Relaxed surfaces of SiCu17P9 (I-4m2)

Miller indices refer to the conventional cell with roughly a = 11.6 Å, c = 5.5 Å. A slab's termination, or an adsorbate's site, needn't be the most stable one. Unless it was free, the lattice is the bulk crystal's, which may come from another functional.

A (301) slab (51 Cu, 27 P and 3 Si atoms), relaxed in r2SCAN with the first 27 atoms held:
81
Lattice="11.5923 0 0 5.7924 10.0413 0 0 0 22.1097" pbc="T T F"
Cu 13.523 5.497 10.225
Cu 11.518 8.967 10.225
Cu 7.726 2.3 10.261
Cu 11.592 2.314 10.342
Cu 5.853 5.543 10.261
Cu 9.601 5.546 10.258
Cu 7.797 8.885 10.342
Cu 15.454 8.926 10.284
Cu 3.866 2.233 10.355
P 0.017 0.01 11.025
P 3.865 0.008 11.078
P 1.938 3.344 11.078
P 5.796 3.348 11.072
P 9.654 3.352 11.067
P 7.727 6.688 11.067
P 11.635 6.72 11.071
P 15.411 6.702 11.097
P 13.506 10.001 11.097
Cu 1.917 1.107 11.846
Cu 9.661 1.092 11.844
Cu 5.774 7.823 11.844
Cu 5.814 1.099 11.858
Cu 3.857 4.487 11.858
Cu 7.735 4.468 11.884
Cu 11.592 4.488 11.879
Cu 9.68 7.799 11.879
Si 13.523 7.811 11.861
Cu 1.942 1.122 7.522
Cu 9.656 1.116 7.543
Cu 5.791 7.807 7.543
Cu 5.789 1.113 7.596
Cu 3.857 4.459 7.596
Cu 7.726 4.462 7.617
Cu 11.585 4.483 7.607
Cu 9.673 7.795 7.607
Cu 13.509 7.803 7.727
P 11.592 2.2 7.799
P 9.654 5.576 7.836
P 13.526 5.568 7.844
P 7.698 8.942 7.799
P 11.582 8.934 7.844
P 15.476 8.939 7.756
P 7.723 2.222 7.884
P 5.784 5.58 7.884
P 3.86 2.229 7.96
Cu 5.784 3.341 8.717
Cu 9.676 3.324 8.725
Cu 13.508 3.332 8.718
Cu 7.714 6.72 8.725
Cu 9.636 10.036 8.718
Si 17.381 10.039 8.732
Cu 7.744 0.015 8.765
Cu 3.882 6.7 8.765
Cu 11.575 6.686 8.779
Cu 3.859 0.111 13.391
Cu 2.024 3.287 13.391
Cu 5.72 3.304 13.404
Cu 9.682 3.41 13.36
Cu 11.326 6.542 13.379
Cu 7.792 6.682 13.36
Cu 0.019 0.011 13.487
Cu 7.719 0.111 13.496
Cu 3.953 6.631 13.496
P 13.524 7.811 14.12
P 1.924 1.111 14.296
P 5.801 1.121 14.299
P 9.674 1.123 14.252
P 3.87 4.464 14.299
P 5.806 7.818 14.252
P 7.83 4.523 14.37
Cu 13.466 5.571 14.408
Cu 11.555 8.88 14.408
Cu 11.59 2.272 14.511
P 11.509 4.495 14.48
P 9.645 7.723 14.48
Cu 7.759 8.904 14.511
Cu 15.45 8.924 14.471
Cu 7.749 2.304 14.562
Cu 5.868 5.561 14.562
Cu 3.862 2.231 14.705
Si 9.656 5.577 15.235

A (301) slab (51 Cu, 27 P and 3 Si atoms), relaxed in r2SCAN with the first 45 atoms held:
81
Lattice="11.5923 0 0 5.7924 10.0413 0 0 0 22.1097" pbc="T T F"
Si 9.656 5.577 5.624
Cu 3.862 2.231 6.154
Cu 7.749 2.304 6.298
Cu 11.59 2.272 6.349
Cu 5.868 5.561 6.298
Cu 7.759 8.904 6.349
P 11.509 4.495 6.38
P 9.645 7.723 6.38
Cu 15.45 8.924 6.389
P 7.83 4.523 6.489
Cu 13.466 5.571 6.451
Cu 11.555 8.88 6.451
P 1.924 1.111 6.564
P 5.801 1.121 6.561
P 9.674 1.123 6.608
P 3.87 4.464 6.561
P 5.806 7.818 6.608
P 13.524 7.811 6.74
Cu 0.019 0.011 7.372
Cu 7.719 0.111 7.364
Cu 3.953 6.631 7.364
Cu 3.859 0.111 7.469
Cu 2.024 3.287 7.469
Cu 5.72 3.304 7.456
Cu 9.682 3.41 7.5
Cu 11.326 6.542 7.481
Cu 7.792 6.682 7.5
Cu 1.917 1.107 9.014
Cu 5.814 1.099 9.002
Cu 9.661 1.092 9.016
Cu 3.857 4.487 9.002
Cu 7.735 4.468 8.975
Cu 11.592 4.488 8.981
Cu 5.774 7.823 9.016
Cu 9.68 7.799 8.981
Si 13.523 7.811 8.998
P 0.017 0.01 9.834
P 3.865 0.008 9.782
P 1.938 3.344 9.782
P 5.796 3.348 9.787
P 9.654 3.352 9.792
P 7.727 6.688 9.792
P 11.635 6.72 9.788
P 15.411 6.702 9.763
P 13.506 10.001 9.763
Cu 3.863 2.231 10.625
Cu 11.595 2.314 10.639
Cu 7.798 8.888 10.639
Cu 7.724 2.317 10.683
Cu 5.866 5.533 10.683
Cu 9.506 5.491 10.8
Cu 13.516 5.461 10.755
Cu 15.485 8.944 10.759
Cu 11.484 8.978 10.755
Cu 7.726 0.022 12.098
Cu 3.879 6.681 12.098
Cu 11.55 6.671 12.076
Si 17.372 10.034 12.144
Cu 3.832 0.01 12.167
Cu 1.924 3.314 12.167
Cu 5.771 3.333 12.156
Cu 9.675 3.296 12.154
Cu 7.69 6.734 12.154
P 3.861 2.23 12.985
P 7.718 2.213 13.037
P 5.774 5.579 13.037
P 11.591 2.185 13.103
P 13.516 5.567 13.101
Cu 13.498 7.796 13.113
P 7.685 8.948 13.103
P 11.576 8.926 13.101
Cu 7.724 4.461 13.209
Cu 11.582 4.468 13.248
P 9.656 5.578 13.162
Cu 9.657 7.8 13.248
P 15.453 8.926 13.189
Cu 5.786 1.107 13.298
Cu 9.65 1.103 13.345
Cu 3.85 4.458 13.298
Cu 5.777 7.808 13.345
Cu 1.945 1.123 13.399

A (301) slab with H2O added as an adsorbate (51 Cu, 2 H, 1 O, 27 P and 3 Si atoms), relaxed in r2SCAN with the first 45 atoms held:
84
Lattice="11.5923 0 0 5.7924 10.0413 0 0 0 22.1097" pbc="T T F"
Cu 1.942 1.122 6.272
Cu 5.789 1.113 6.346
Cu 9.656 1.116 6.293
Cu 3.857 4.459 6.346
Cu 5.791 7.807 6.293
Cu 7.726 4.462 6.367
Cu 11.585 4.483 6.357
Cu 9.673 7.795 6.357
P 11.592 2.2 6.549
Cu 13.509 7.803 6.477
P 7.698 8.942 6.549
P 15.476 8.939 6.506
P 7.723 2.222 6.634
P 5.784 5.58 6.634
P 9.654 5.576 6.586
P 13.526 5.568 6.594
P 11.582 8.934 6.594
P 3.86 2.229 6.71
Cu 7.744 0.015 7.515
Cu 5.784 3.341 7.467
Cu 9.676 3.324 7.475
Cu 13.508 3.332 7.468
Cu 3.882 6.7 7.515
Cu 7.714 6.72 7.475
Cu 11.575 6.686 7.529
Cu 9.636 10.036 7.468
Si 17.381 10.039 7.482
Cu 7.726 2.3 9.011
Cu 5.853 5.543 9.011
Cu 9.601 5.546 9.008
Cu 13.523 5.497 8.975
Cu 15.454 8.926 9.034
Cu 11.518 8.967 8.975
Cu 3.866 2.233 9.105
Cu 11.592 2.314 9.092
Cu 7.797 8.885 9.092
P 0.017 0.01 9.775
P 3.865 0.008 9.828
P 1.938 3.344 9.828
P 5.796 3.348 9.822
P 9.654 3.352 9.817
P 7.727 6.688 9.817
P 11.635 6.72 9.821
P 15.411 6.702 9.847
P 13.506 10.001 9.847
Si 13.512 7.803 10.563
Cu 1.89 1.094 10.658
Cu 5.826 1.077 10.686
Cu 9.678 1.103 10.698
Cu 11.638 4.443 10.693
Cu 3.843 4.505 10.691
Cu 7.719 4.459 10.709
Cu 5.791 7.83 10.698
Cu 9.664 7.865 10.696
Cu 3.849 0.291 12.134
Cu 2.16 3.193 12.143
Cu 5.582 3.22 12.15
Cu 9.676 3.434 12.111
Cu 11.278 6.516 12.121
Cu 7.817 6.66 12.114
Cu 5.796 10.04 12.248
Cu 7.721 0.098 12.26
Cu 3.947 6.627 12.267
P 13.508 7.798 12.822
P 1.906 1.098 13.118
P 5.804 1.111 13.111
P 9.667 1.11 13.081
P 3.864 4.46 13.113
Cu 13.449 5.538 13.099
P 5.799 7.812 13.08
Cu 11.517 8.88 13.094
Cu 11.596 2.284 13.204
P 7.836 4.521 13.182
Cu 7.782 8.9 13.194
Cu 15.433 8.907 13.222
Cu 7.73 2.311 13.271
P 11.494 4.495 13.286
Cu 5.869 5.533 13.278
P 9.642 7.702 13.308
Cu 3.863 2.252 13.796
Si 9.652 5.565 14.015
O 3.807 1.762 15.88
H 3.008 1.232 15.983
H 4.542 1.154 16.022

A (301) slab with H2O added as an adsorbate (51 Cu, 2 H, 1 O, 27 P and 3 Si atoms), relaxed in r2SCAN with the first 45 atoms held:
84
Lattice="11.5923 0 0 5.7924 10.0413 0 0 0 22.1097" pbc="T T F"
Si 9.656 5.577 5.624
Cu 3.862 2.231 6.154
Cu 7.749 2.304 6.298
Cu 11.59 2.272 6.349
Cu 5.868 5.561 6.298
Cu 7.759 8.904 6.349
P 11.509 4.495 6.38
P 9.645 7.723 6.38
Cu 15.45 8.924 6.389
P 7.83 4.523 6.489
Cu 13.466 5.571 6.451
Cu 11.555 8.88 6.451
P 1.924 1.111 6.564
P 5.801 1.121 6.561
P 9.674 1.123 6.608
P 3.87 4.464 6.561
P 5.806 7.818 6.608
P 13.524 7.811 6.74
Cu 0.019 0.011 7.372
Cu 7.719 0.111 7.364
Cu 3.953 6.631 7.364
Cu 3.859 0.111 7.469
Cu 2.024 3.287 7.469
Cu 5.72 3.304 7.456
Cu 9.682 3.41 7.5
Cu 11.326 6.542 7.481
Cu 7.792 6.682 7.5
Cu 1.917 1.107 9.014
Cu 5.814 1.099 9.002
Cu 9.661 1.092 9.016
Cu 3.857 4.487 9.002
Cu 7.735 4.468 8.975
Cu 11.592 4.488 8.981
Cu 5.774 7.823 9.016
Cu 9.68 7.799 8.981
Si 13.523 7.811 8.998
P 0.017 0.01 9.834
P 3.865 0.008 9.782
P 1.938 3.344 9.782
P 5.796 3.348 9.787
P 9.654 3.352 9.792
P 7.727 6.688 9.792
P 11.635 6.72 9.788
P 15.411 6.702 9.763
P 13.506 10.001 9.763
Cu 3.858 2.229 10.602
Cu 11.604 2.318 10.62
Cu 7.805 8.892 10.608
Cu 7.719 2.328 10.707
Cu 5.871 5.523 10.704
Cu 13.51 5.443 10.792
Cu 15.487 8.947 10.758
Cu 11.46 8.983 10.814
Cu 9.393 5.426 10.912
Cu 7.732 0.023 12.094
Cu 11.517 6.646 12.063
Cu 3.879 6.686 12.095
Si 17.344 10.024 12.125
Cu 3.759 0.044 12.18
Cu 9.689 3.227 12.156
Cu 1.913 3.25 12.188
Cu 5.765 3.334 12.163
Cu 7.63 6.781 12.15
P 3.858 2.233 12.947
P 11.623 2.108 13.075
P 7.709 2.206 13.072
Cu 7.745 4.476 13.074
P 5.76 5.578 13.07
P 13.49 5.566 13.136
Cu 13.481 7.79 13.08
P 7.629 9.012 13.064
Cu 5.773 1.09 13.237
Cu 11.571 4.423 13.188
Cu 9.613 7.819 13.155
P 11.561 8.907 13.163
P 15.436 8.919 13.191
Cu 3.828 4.46 13.256
P 9.673 5.591 13.257
Cu 9.636 1.096 13.421
Cu 5.759 7.802 13.414
Cu 2.017 1.184 13.789
O 2.425 0.989 15.902
H 2.431 0.048 16.108
H 3.327 1.292 16.055

A (301) slab with NH3 added as an adsorbate (51 Cu, 3 H, 1 N, 27 P and 3 Si atoms), relaxed in r2SCAN with the first 45 atoms held:
85
Lattice="11.5923 0 0 5.7924 10.0413 0 0 0 22.1097" pbc="T T F"
Cu 1.942 1.122 6.272
Cu 5.789 1.113 6.346
Cu 9.656 1.116 6.293
Cu 3.857 4.459 6.346
Cu 5.791 7.807 6.293
Cu 7.726 4.462 6.367
Cu 11.585 4.483 6.357
Cu 9.673 7.795 6.357
P 11.592 2.2 6.549
Cu 13.509 7.803 6.477
P 7.698 8.942 6.549
P 15.476 8.939 6.506
P 7.723 2.222 6.634
P 5.784 5.58 6.634
P 9.654 5.576 6.586
P 13.526 5.568 6.594
P 11.582 8.934 6.594
P 3.86 2.229 6.71
Cu 7.744 0.015 7.515
Cu 5.784 3.341 7.467
Cu 9.676 3.324 7.475
Cu 13.508 3.332 7.468
Cu 3.882 6.7 7.515
Cu 7.714 6.72 7.475
Cu 11.575 6.686 7.529
Cu 9.636 10.036 7.468
Si 17.381 10.039 7.482
Cu 7.726 2.3 9.011
Cu 5.853 5.543 9.011
Cu 9.601 5.546 9.008
Cu 13.523 5.497 8.975
Cu 15.454 8.926 9.034
Cu 11.518 8.967 8.975
Cu 3.866 2.233 9.105
Cu 11.592 2.314 9.092
Cu 7.797 8.885 9.092
P 0.017 0.01 9.775
P 3.865 0.008 9.828
P 1.938 3.344 9.828
P 5.796 3.348 9.822
P 9.654 3.352 9.817
P 7.727 6.688 9.817
P 11.635 6.72 9.821
P 15.411 6.702 9.847
P 13.506 10.001 9.847
Si 13.511 7.804 10.563
Cu 1.879 1.085 10.659
Cu 5.833 1.066 10.689
Cu 9.678 1.105 10.693
Cu 11.642 4.443 10.692
Cu 3.838 4.52 10.689
Cu 7.716 4.457 10.716
Cu 5.793 7.83 10.693
Cu 9.666 7.864 10.692
Cu 3.844 0.385 12.123
Cu 2.254 3.137 12.123
Cu 5.498 3.176 12.128
Cu 9.677 3.465 12.116
Cu 11.257 6.502 12.124
Cu 7.837 6.651 12.116
Cu 0.006 0.003 12.248
Cu 7.719 0.103 12.259
Cu 3.946 6.635 12.259
P 13.503 7.799 12.821
P 5.802 1.111 13.132
P 9.668 1.118 13.076
Cu 11.609 2.302 13.148
P 3.862 4.471 13.132
Cu 13.444 5.522 13.062
P 5.8 7.816 13.076
Cu 7.795 8.906 13.148
Cu 11.501 8.886 13.062
P 1.906 1.101 13.155
Cu 7.719 2.323 13.24
P 7.838 4.527 13.22
Cu 5.869 5.525 13.24
Cu 15.431 8.913 13.21
P 11.49 4.503 13.339
P 9.642 7.703 13.339
Cu 3.867 2.234 13.903
Si 9.648 5.573 14.019
N 3.87 2.235 15.938
H 3.867 1.289 16.301
H 3.049 2.705 16.301
H 4.686 2.706 16.31

A (301) slab (51 Cu, 27 P and 3 Si atoms), relaxed in r2SCAN with the first 45 atoms held:
81
Lattice="11.5923 0 0 5.7924 10.0413 0 0 0 22.1097" pbc="T T F"
Cu 1.942 1.122 6.272
Cu 5.789 1.113 6.346
Cu 9.656 1.116 6.293
Cu 3.857 4.459 6.346
Cu 5.791 7.807 6.293
Cu 7.726 4.462 6.367
Cu 11.585 4.483 6.357
Cu 9.673 7.795 6.357
P 11.592 2.2 6.549
Cu 13.509 7.803 6.477
P 7.698 8.942 6.549
P 15.476 8.939 6.506
P 7.723 2.222 6.634
P 5.784 5.58 6.634
P 9.654 5.576 6.586
P 13.526 5.568 6.594
P 11.582 8.934 6.594
P 3.86 2.229 6.71
Cu 7.744 0.015 7.515
Cu 5.784 3.341 7.467
Cu 9.676 3.324 7.475
Cu 13.508 3.332 7.468
Cu 3.882 6.7 7.515
Cu 7.714 6.72 7.475
Cu 11.575 6.686 7.529
Cu 9.636 10.036 7.468
Si 17.381 10.039 7.482
Cu 7.726 2.3 9.011
Cu 5.853 5.543 9.011
Cu 9.601 5.546 9.008
Cu 13.523 5.497 8.975
Cu 15.454 8.926 9.034
Cu 11.518 8.967 8.975
Cu 3.866 2.233 9.105
Cu 11.592 2.314 9.092
Cu 7.797 8.885 9.092
P 0.017 0.01 9.775
P 3.865 0.008 9.828
P 1.938 3.344 9.828
P 5.796 3.348 9.822
P 9.654 3.352 9.817
P 7.727 6.688 9.817
P 11.635 6.72 9.821
P 15.411 6.702 9.847
P 13.506 10.001 9.847
Si 13.513 7.805 10.56
Cu 1.904 1.1 10.689
Cu 5.809 1.082 10.712
Cu 9.678 1.101 10.69
Cu 11.632 4.45 10.677
Cu 3.839 4.491 10.712
Cu 7.721 4.46 10.703
Cu 5.789 7.833 10.69
Cu 9.667 7.852 10.677
Cu 9.681 3.406 12.114
Cu 11.303 6.528 12.124
Cu 7.788 6.684 12.114
Cu 3.848 0.137 12.15
Cu 2.041 3.265 12.15
Cu 5.691 3.287 12.159
Cu 0.01 0.006 12.256
Cu 7.719 0.113 12.259
Cu 3.954 6.63 12.259
P 13.515 7.806 12.819
P 1.914 1.105 13.117
P 5.8 1.114 13.114
P 9.667 1.114 13.071
P 3.863 4.467 13.114
P 7.831 4.523 13.143
Cu 13.457 5.566 13.147
P 5.796 7.817 13.071
Cu 11.546 8.875 13.147
Cu 15.433 8.914 13.227
Cu 7.741 2.306 13.33
Cu 11.587 2.274 13.273
P 11.5 4.494 13.256
Cu 5.866 5.553 13.33
P 9.639 7.716 13.256
Cu 7.759 8.901 13.273
Cu 3.859 2.229 13.508
Si 9.653 5.575 13.994
